Relaxed structures: R-3m RbLuS2(0001) on P-6m2 GaSe(0001)

2 cells of RbLuS2(0001) on 2 of GaSe(0001), with [11-20] along [11-20]; the film is strained by −4.8% and −4.8% in the plane and +3.2% along its normal. The learned potential PET-MAD placed the film on the substrate, for up to three pairs of terminations. DFT then relaxed up to 6 Å on each side of the interface, with the rest of the substrate held and the rest of the film rigid, and the same atoms of each slab alone.

The interface (16 Ga, 6 Lu, 6 Rb, 12 S and 16 Se atoms), relaxed in r2SCAN+rVV10:
56
Lattice="3.7598 0 0 0 6.5122 0 0 0 69.12" pbc="T T F"
Se 3.759 0.003 7.223
Se 1.879 3.259 7.223
Ga 3.758 2.173 8.385
Ga 1.878 5.429 8.385
Ga 0.001 2.171 10.825
Ga 1.881 5.427 10.825
Se 0 0 11.986
Se 1.88 3.256 11.986
Se 1.88 1.085 15.253
Se 0 4.341 15.253
Ga 0 0 16.411
Ga 1.88 3.256 16.411
Ga 0 0 18.843
Ga 1.88 3.256 18.843
Se 1.88 1.085 20.002
Se 0 4.341 20.002
Se 0 0 23.268
Se 1.88 3.256 23.268
Ga 0 2.171 24.426
Ga 1.88 5.427 24.426
Ga 0 2.171 26.857
Ga 1.88 5.427 26.857
Se 0 0 28.014
Se 1.88 3.256 28.014
Se 1.88 1.085 31.281
Se 0 4.341 31.281
Ga 0 -0.001 32.432
Ga 1.88 3.253 32.422
Ga 1.887 3.228 34.843
Ga 0.003 0.006 34.863
Se 1.883 1.078 36.039
Se 0.007 4.332 36.005
Rb 1.947 3.259 39.028
S 1.955 1.052 41.186
S 0.073 4.34 41.205
Lu 0.075 2.138 42.682
Lu 1.954 5.423 42.696
S 1.955 3.237 44.212
S 0.075 6.492 44.225
Rb 1.956 1.064 46.602
Rb 0.076 4.32 46.602
S 0.075 2.15 49.011
S 1.955 5.406 49.011
Lu 1.956 3.234 50.524
Lu 0.076 6.49 50.524
S 1.956 1.063 52.038
S 0.076 4.319 52.038
Rb 0.076 2.149 54.444
Rb 1.956 5.405 54.444
S 1.954 3.235 56.799
S 0.074 6.493 56.79
Lu 1.952 1.055 58.319
Lu 0.072 4.335 58.329
S 0.073 2.13 59.837
S 1.955 5.426 59.845
Rb 1.956 3.244 61.962

The strained slab of R-3m RbLuS2(0001) alone (6 Lu, 6 Rb and 12 S atoms), relaxed in r2SCAN+rVV10:
24
Lattice="3.7598 0 0 0 6.5122 0 0 0 36" pbc="T T F"
Rb 1.967 3.224 6.599
S 1.966 1.027 8.656
S 0.086 4.327 8.676
Lu 0.086 2.118 10.169
Lu 1.966 5.406 10.188
S 1.966 3.22 11.681
S 0.086 6.475 11.697
Rb 1.968 1.052 14.079
Rb 0.088 4.308 14.079
S 0.087 2.138 16.488
S 1.967 5.394 16.488
Lu 1.968 3.222 18.002
Lu 0.088 6.478 18.002
S 1.968 1.051 19.515
S 0.088 4.307 19.515
Rb 0.088 2.137 21.921
Rb 1.968 5.393 21.921
S 1.966 3.223 24.276
S 0.086 6.48 24.267
Lu 1.964 1.042 25.797
Lu 0.084 4.323 25.806
S 0.085 2.118 27.315
S 1.966 5.413 27.322
Rb 1.968 3.232 29.44

The interface (16 Ga, 6 Lu, 6 Rb, 12 S and 16 Se atoms), relaxed in r2SCAN+rVV10:
56
Lattice="3.7598 0 0 0 6.5122 0 0 0 69.12" pbc="T T F"
Se 1.879 1.089 7.22
Se 3.759 4.345 7.22
Ga 3.757 0.003 8.382
Ga 1.877 3.259 8.382
Ga 0.001 0 10.823
Ga 1.881 3.256 10.823
Se 1.88 1.085 11.984
Se 0 4.341 11.984
Se 0 0 15.251
Se 1.88 3.256 15.251
Ga 0 2.171 16.408
Ga 1.88 5.427 16.408
Ga 0 2.171 18.839
Ga 1.88 5.427 18.839
Se 0 0 19.997
Se 1.88 3.256 19.997
Se 1.88 1.085 23.263
Se 0 4.341 23.263
Ga 0 0 24.422
Ga 1.88 3.256 24.422
Ga 0 0 26.854
Ga 1.88 3.256 26.854
Se 1.88 1.085 28.012
Se 0 4.341 28.012
Se 0 0 31.279
Se 1.88 3.256 31.279
Ga 0 2.172 32.429
Ga 1.88 5.422 32.419
Ga 1.883 5.402 34.84
Ga 0.002 2.184 34.86
Se 1.881 3.253 36.04
Se 0.004 6.509 36.001
Rb 1.91 5.477 39.05
S 0.033 0.045 41.234
S 1.914 3.269 41.21
Lu 1.914 1.128 42.723
Lu 0.034 4.355 42.707
S 1.914 5.454 44.237
S 0.034 2.198 44.251
Rb 0.036 0.027 46.628
Rb 1.916 3.283 46.628
S 1.915 1.113 49.037
S 0.035 4.369 49.037
Lu 0.036 2.197 50.551
Lu 1.915 5.453 50.551
S 0.035 0.026 52.064
S 1.915 3.282 52.064
Rb 1.916 1.112 54.47
Rb 0.036 4.368 54.47
S 0.033 2.199 56.816
S 1.913 5.454 56.825
Lu 1.911 3.273 58.346
Lu 0.032 0.042 58.355
S 1.914 1.132 59.871
S 0.033 4.349 59.864
Rb 1.915 5.463 61.989
